Relaxed structures from a DFT study of Al(C2H5)I adsorbed on Al-terminated θ-CuAl2(001)

They can include metastable forms and reference structures, such as a clean host or a free molecule. Learned potentials proposed many of the starting structures, and made any amorphous part.

A slab (Al65C2Cu24H5I), relaxed in rev-vdW-DF2 with the first 48 atoms held:
97
Lattice="12.0884 0 0 0 12.0884 0 0 0 25" pbc="T T F"
Al 3.979 0.957 6
Al 10.023 0.957 6
Al 0.957 2.065 6
Al 7.001 2.065 6
Al 5.088 3.979 6
Al 11.132 3.979 6
Al 2.065 5.088 6
Al 8.11 5.088 6
Al 3.979 7.001 6
Al 10.023 7.001 6
Al 0.957 8.11 6
Al 7.001 8.11 6
Al 5.088 10.023 6
Al 11.132 10.023 6
Al 2.065 11.132 6
Al 8.11 11.132 6
Cu 0 0 7.218
Cu 6.044 0 7.218
Cu 3.022 3.022 7.218
Cu 9.066 3.022 7.218
Cu 0 6.044 7.218
Cu 6.044 6.044 7.218
Cu 3.022 9.066 7.218
Cu 9.066 9.066 7.218
Al 2.065 0.957 8.435
Al 8.11 0.957 8.435
Al 5.088 2.065 8.435
Al 11.132 2.065 8.435
Al 0.957 3.979 8.435
Al 7.001 3.979 8.435
Al 3.979 5.088 8.435
Al 10.023 5.088 8.435
Al 2.065 7.001 8.435
Al 8.11 7.001 8.435
Al 5.088 8.11 8.435
Al 11.132 8.11 8.435
Al 0.957 10.023 8.435
Al 7.001 10.023 8.435
Al 3.979 11.132 8.435
Al 10.023 11.132 8.435
Cu 0 0 9.653
Cu 6.044 0 9.653
Cu 3.022 3.022 9.653
Cu 9.066 3.022 9.653
Cu 0 6.044 9.653
Cu 6.044 6.044 9.653
Cu 3.022 9.066 9.653
Cu 9.066 9.066 9.653
Al 10.029 0.937 10.81
Al 1.004 2.023 10.849
Al 6.998 2.079 10.825
Al 11.175 3.938 10.802
Al 5.099 3.977 10.826
Al 2.082 5.107 10.798
Al 8.128 5.107 10.808
Al 3.96 7.006 10.809
Al 10.018 6.997 10.825
Al 0.944 8.13 10.812
Al 6.962 8.152 10.804
Al 11.15 10.014 10.813
Al 5.051 10.065 10.839
Al 8.13 11.148 10.799
Al 3.952 0.931 10.869
Al 2.078 11.145 10.916
Cu 6.058 0.024 12.117
Cu 3.042 3.032 12.121
Cu 9.086 3.015 12.12
Cu 12.083 6.037 12.116
Cu 6.035 6.068 12.121
Cu 2.992 9.096 12.137
Cu 9.054 9.063 12.117
Cu 0.034 12.064 12.146
Al 8.183 0.904 13.097
Al 5.168 2.147 13.092
Al 11.145 2.086 13.104
Al 0.939 3.989 13.094
Al 7.015 3.997 13.117
Al 9.989 5.115 13.089
Al 3.926 5.16 13.096
Al 2.052 7.011 13.129
Al 8.137 6.966 13.089
Al 5.1 8.135 13.104
Al 11.194 8.178 13.06
Al 6.997 10.01 13.096
Al 10.034 11.117 13.132
Al 0.954 10.019 13.312
Al 1.766 1.298 13.428
Al 4.273 10.878 13.377
Al 3.129 0.127 15.296
I 1.325 10.33 16.076
H 6.028 11.97 16.517
H 4.46 1.889 16.559
C 4.105 0.884 16.85
C 5.283 0.017 17.319
H 4.952 11.1 17.623
H 3.384 1.043 17.67
H 5.807 0.464 18.18

A slab (Al65C2Cu24H5I), relaxed in rev-vdW-DF2 with the first 48 atoms held:
97
Lattice="12.0884 0 0 0 12.0884 0 0 0 25" pbc="T T F"
Al 3.979 0.957 6
Al 10.023 0.957 6
Al 0.957 2.065 6
Al 7.001 2.065 6
Al 5.088 3.979 6
Al 11.132 3.979 6
Al 2.065 5.088 6
Al 8.11 5.088 6
Al 3.979 7.001 6
Al 10.023 7.001 6
Al 0.957 8.11 6
Al 7.001 8.11 6
Al 5.088 10.023 6
Al 11.132 10.023 6
Al 2.065 11.132 6
Al 8.11 11.132 6
Cu 0 0 7.218
Cu 6.044 0 7.218
Cu 3.022 3.022 7.218
Cu 9.066 3.022 7.218
Cu 0 6.044 7.218
Cu 6.044 6.044 7.218
Cu 3.022 9.066 7.218
Cu 9.066 9.066 7.218
Al 2.065 0.957 8.435
Al 8.11 0.957 8.435
Al 5.088 2.065 8.435
Al 11.132 2.065 8.435
Al 0.957 3.979 8.435
Al 7.001 3.979 8.435
Al 3.979 5.088 8.435
Al 10.023 5.088 8.435
Al 2.065 7.001 8.435
Al 8.11 7.001 8.435
Al 5.088 8.11 8.435
Al 11.132 8.11 8.435
Al 0.957 10.023 8.435
Al 7.001 10.023 8.435
Al 3.979 11.132 8.435
Al 10.023 11.132 8.435
Cu 0 0 9.653
Cu 6.044 0 9.653
Cu 3.022 3.022 9.653
Cu 9.066 3.022 9.653
Cu 0 6.044 9.653
Cu 6.044 6.044 9.653
Cu 3.022 9.066 9.653
Cu 9.066 9.066 9.653
Al 10.028 0.937 10.809
Al 1.005 2.021 10.85
Al 6.998 2.079 10.822
Al 11.177 3.936 10.802
Al 5.101 3.976 10.822
Al 2.083 5.105 10.799
Al 8.128 5.106 10.808
Al 3.959 7.007 10.809
Al 10.018 6.995 10.821
Al 0.946 8.129 10.813
Al 6.958 8.155 10.803
Al 11.151 10.012 10.813
Al 8.127 11.149 10.799
Al 3.951 0.929 10.867
Al 5.043 10.072 10.851
Al 2.078 11.145 10.915
Cu 6.052 0.022 12.121
Cu 3.044 3.03 12.121
Cu 9.09 3.016 12.12
Cu 12.086 6.031 12.115
Cu 6.037 6.068 12.12
Cu 2.996 9.101 12.145
Cu 9.053 9.064 12.115
Cu 0.033 12.062 12.144
Al 8.18 0.909 13.095
Al 5.171 2.149 13.081
Al 11.151 2.081 13.104
Al 0.943 3.98 13.096
Al 7.016 3.994 13.113
Al 9.99 5.116 13.087
Al 3.93 5.159 13.095
Al 2.055 7.009 13.127
Al 8.138 6.967 13.087
Al 5.103 8.13 13.105
Al 11.183 8.161 13.058
Al 7.003 10.01 13.096
Al 10.029 11.122 13.127
Al 0.939 10.006 13.293
Al 1.792 1.276 13.421
Al 4.299 10.862 13.425
Al 3.085 0.068 15.341
I 1.237 10.299 16.059
H 5.737 1.616 16.241
H 4.434 2.817 16.237
C 4.857 1.969 16.802
C 3.826 0.852 17.008
H 4.266 0.027 17.595
H 2.971 1.223 17.599
H 5.227 2.373 17.759

A slab (Al65C2Cu24H5I), relaxed in rev-vdW-DF2 with the first 48 atoms held:
97
Lattice="12.0884 0 0 0 12.0884 0 0 0 25" pbc="T T F"
Al 3.979 0.957 6
Al 10.023 0.957 6
Al 0.957 2.065 6
Al 7.001 2.065 6
Al 5.088 3.979 6
Al 11.132 3.979 6
Al 2.065 5.088 6
Al 8.11 5.088 6
Al 3.979 7.001 6
Al 10.023 7.001 6
Al 0.957 8.11 6
Al 7.001 8.11 6
Al 5.088 10.023 6
Al 11.132 10.023 6
Al 2.065 11.132 6
Al 8.11 11.132 6
Cu 0 0 7.218
Cu 6.044 0 7.218
Cu 3.022 3.022 7.218
Cu 9.066 3.022 7.218
Cu 0 6.044 7.218
Cu 6.044 6.044 7.218
Cu 3.022 9.066 7.218
Cu 9.066 9.066 7.218
Al 2.065 0.957 8.435
Al 8.11 0.957 8.435
Al 5.088 2.065 8.435
Al 11.132 2.065 8.435
Al 0.957 3.979 8.435
Al 7.001 3.979 8.435
Al 3.979 5.088 8.435
Al 10.023 5.088 8.435
Al 2.065 7.001 8.435
Al 8.11 7.001 8.435
Al 5.088 8.11 8.435
Al 11.132 8.11 8.435
Al 0.957 10.023 8.435
Al 7.001 10.023 8.435
Al 3.979 11.132 8.435
Al 10.023 11.132 8.435
Cu 0 0 9.653
Cu 6.044 0 9.653
Cu 3.022 3.022 9.653
Cu 9.066 3.022 9.653
Cu 0 6.044 9.653
Cu 6.044 6.044 9.653
Cu 3.022 9.066 9.653
Cu 9.066 9.066 9.653
Al 10.007 0.944 10.819
Al 3.957 0.958 10.772
Al 0.942 2.091 10.793
Al 6.989 2.071 10.818
Al 5.095 3.968 10.812
Al 11.138 3.975 10.82
Al 2.101 5.124 10.777
Al 8.12 5.093 10.826
Al 10.005 6.992 10.801
Al 6.976 8.108 10.805
Al 11.146 10.002 10.795
Al 2.051 11.14 10.818
Al 8.116 11.133 10.821
Al 3.997 7.024 10.856
Al 0.963 8.112 10.873
Al 5.076 9.984 10.851
Cu 12.078 0.022 12.113
Cu 3.03 3.047 12.094
Cu 9.072 3.02 12.135
Cu 6.062 6.003 12.118
Cu 12.073 6.054 12.114
Cu 9.043 9.067 12.102
Cu 6.058 12.063 12.124
Cu 2.988 9.07 12.222
Al 3.878 11.353 13.003
Al 8.168 0.895 13.098
Al 2 1.056 13.133
Al 5.079 2.052 13.108
Al 11.19 2.133 13.088
Al 6.952 3.887 13.098
Al 0.966 3.99 13.095
Al 3.945 5.13 13.07
Al 9.971 5.145 13.096
Al 8.112 7.001 13.118
Al 11.099 8.131 13.104
Al 6.904 9.901 13.055
Al 0.828 10.033 13.135
Al 10.024 11.121 13.116
Al 2.013 6.877 13.239
Al 5.114 7.911 13.323
Al 3.227 9.107 14.729
H 4.45 11.061 15.903
I 1.546 7.332 15.993
H 2.024 11.841 16
C 3.639 10.379 16.217
C 2.447 11.167 16.765
H 4.075 9.735 17.003
H 1.636 10.5 17.096
H 2.733 11.793 17.626

A slab (Al65C2Cu24H5I), relaxed in rev-vdW-DF2 with the first 48 atoms held:
97
Lattice="12.0884 0 0 0 12.0884 0 0 0 25" pbc="T T F"
Al 3.979 0.957 6
Al 10.023 0.957 6
Al 0.957 2.065 6
Al 7.001 2.065 6
Al 5.088 3.979 6
Al 11.132 3.979 6
Al 2.065 5.088 6
Al 8.11 5.088 6
Al 3.979 7.001 6
Al 10.023 7.001 6
Al 0.957 8.11 6
Al 7.001 8.11 6
Al 5.088 10.023 6
Al 11.132 10.023 6
Al 2.065 11.132 6
Al 8.11 11.132 6
Cu 0 0 7.218
Cu 6.044 0 7.218
Cu 3.022 3.022 7.218
Cu 9.066 3.022 7.218
Cu 0 6.044 7.218
Cu 6.044 6.044 7.218
Cu 3.022 9.066 7.218
Cu 9.066 9.066 7.218
Al 2.065 0.957 8.435
Al 8.11 0.957 8.435
Al 5.088 2.065 8.435
Al 11.132 2.065 8.435
Al 0.957 3.979 8.435
Al 7.001 3.979 8.435
Al 3.979 5.088 8.435
Al 10.023 5.088 8.435
Al 2.065 7.001 8.435
Al 8.11 7.001 8.435
Al 5.088 8.11 8.435
Al 11.132 8.11 8.435
Al 0.957 10.023 8.435
Al 7.001 10.023 8.435
Al 3.979 11.132 8.435
Al 10.023 11.132 8.435
Cu 0 0 9.653
Cu 6.044 0 9.653
Cu 3.022 3.022 9.653
Cu 9.066 3.022 9.653
Cu 0 6.044 9.653
Cu 6.044 6.044 9.653
Cu 3.022 9.066 9.653
Cu 9.066 9.066 9.653
Al 3.985 0.937 10.81
Al 7.048 2.024 10.848
Al 0.953 2.08 10.825
Al 5.131 3.939 10.802
Al 11.143 3.977 10.826
Al 2.084 5.107 10.808
Al 8.126 5.107 10.798
Al 3.974 6.998 10.826
Al 10.004 7.006 10.809
Al 6.988 8.131 10.812
Al 0.919 8.151 10.805
Al 5.106 10.014 10.813
Al 11.096 10.065 10.838
Al 2.086 11.148 10.799
Al 9.997 0.931 10.868
Al 8.123 11.145 10.916
Cu 0.014 0.024 12.116
Cu 3.042 3.016 12.12
Cu 9.086 3.032 12.121
Cu 6.038 6.038 12.117
Cu 12.08 6.069 12.121
Cu 3.01 9.063 12.118
Cu 9.037 9.095 12.137
Cu 6.078 12.064 12.145
Al 2.14 0.903 13.096
Al 5.101 2.086 13.104
Al 11.212 2.148 13.092
Al 0.971 3.997 13.117
Al 6.983 3.99 13.094
Al 3.945 5.115 13.089
Al 9.97 5.16 13.096
Al 2.093 6.966 13.09
Al 8.097 7.011 13.129
Al 11.145 8.136 13.104
Al 5.151 8.18 13.06
Al 0.953 10.01 13.096
Al 3.991 11.116 13.133
Al 7 10.021 13.313
Al 7.809 1.299 13.428
Al 10.314 10.881 13.372
Al 9.181 0.134 15.294
I 7.376 10.338 16.077
H 0.076 0.129 16.323
H 10.405 1.956 16.584
C 10.175 0.903 16.832
C 11.464 0.142 17.175
H 11.259 11.18 17.436
H 9.498 0.939 17.703
H 11.996 0.594 18.028

A slab (Al65C2Cu24H5I), relaxed in rev-vdW-DF2 with the first 48 atoms held:
97
Lattice="12.0884 0 0 0 12.0884 0 0 0 25" pbc="T T F"
Al 3.979 0.957 6
Al 10.023 0.957 6
Al 0.957 2.065 6
Al 7.001 2.065 6
Al 5.088 3.979 6
Al 11.132 3.979 6
Al 2.065 5.088 6
Al 8.11 5.088 6
Al 3.979 7.001 6
Al 10.023 7.001 6
Al 0.957 8.11 6
Al 7.001 8.11 6
Al 5.088 10.023 6
Al 11.132 10.023 6
Al 2.065 11.132 6
Al 8.11 11.132 6
Cu 0 0 7.218
Cu 6.044 0 7.218
Cu 3.022 3.022 7.218
Cu 9.066 3.022 7.218
Cu 0 6.044 7.218
Cu 6.044 6.044 7.218
Cu 3.022 9.066 7.218
Cu 9.066 9.066 7.218
Al 2.065 0.957 8.435
Al 8.11 0.957 8.435
Al 5.088 2.065 8.435
Al 11.132 2.065 8.435
Al 0.957 3.979 8.435
Al 7.001 3.979 8.435
Al 3.979 5.088 8.435
Al 10.023 5.088 8.435
Al 2.065 7.001 8.435
Al 8.11 7.001 8.435
Al 5.088 8.11 8.435
Al 11.132 8.11 8.435
Al 0.957 10.023 8.435
Al 7.001 10.023 8.435
Al 3.979 11.132 8.435
Al 10.023 11.132 8.435
Cu 0 0 9.653
Cu 6.044 0 9.653
Cu 3.022 3.022 9.653
Cu 9.066 3.022 9.653
Cu 0 6.044 9.653
Cu 6.044 6.044 9.653
Cu 3.022 9.066 9.653
Cu 9.066 9.066 9.653
Al 3.971 0.955 10.813
Al 10.016 0.951 10.818
Al 0.943 2.068 10.805
Al 11.134 3.948 10.832
Al 5.113 3.967 10.8
Al 2.08 5.093 10.811
Al 3.962 6.992 10.824
Al 9.981 6.987 10.763
Al 0.945 8.121 10.817
Al 6.983 8.138 10.793
Al 5.094 10.027 10.819
Al 11.134 10.015 10.814
Al 2.077 11.143 10.82
Al 8.127 11.154 10.787
Al 7.018 2.082 10.894
Al 8.065 5.062 10.867
Cu 6.033 0.027 12.122
Cu 3.012 3.017 12.102
Cu 0.019 6.035 12.113
Cu 6.014 6.089 12.109
Cu 3.019 9.067 12.134
Cu 9.061 9.069 12.098
Cu 0.001 12.068 12.12
Cu 9.053 3.001 12.229
Al 9.952 5.299 12.993
Al 2.072 0.944 13.11
Al 5.124 2.165 13.067
Al 0.918 3.917 13.082
Al 3.981 5.064 13.129
Al 2.13 6.932 13.09
Al 8.038 7.068 13.137
Al 11.131 8.11 13.091
Al 5.141 8.204 13.089
Al 0.904 9.958 13.095
Al 7.013 10.05 13.11
Al 3.934 11.181 13.104
Al 9.983 11.16 13.065
Al 11.176 2.023 13.162
Al 8.078 0.834 13.256
Al 6.895 4.157 13.325
Al 8.929 3.284 14.751
H 10.741 4.78 15.796
I 7.599 1.208 16
C 10.108 3.977 16.215
H 11.71 2.487 16.283
H 9.411 4.478 16.912
C 10.973 2.954 16.956
H 10.368 2.145 17.39
H 11.536 3.425 17.779
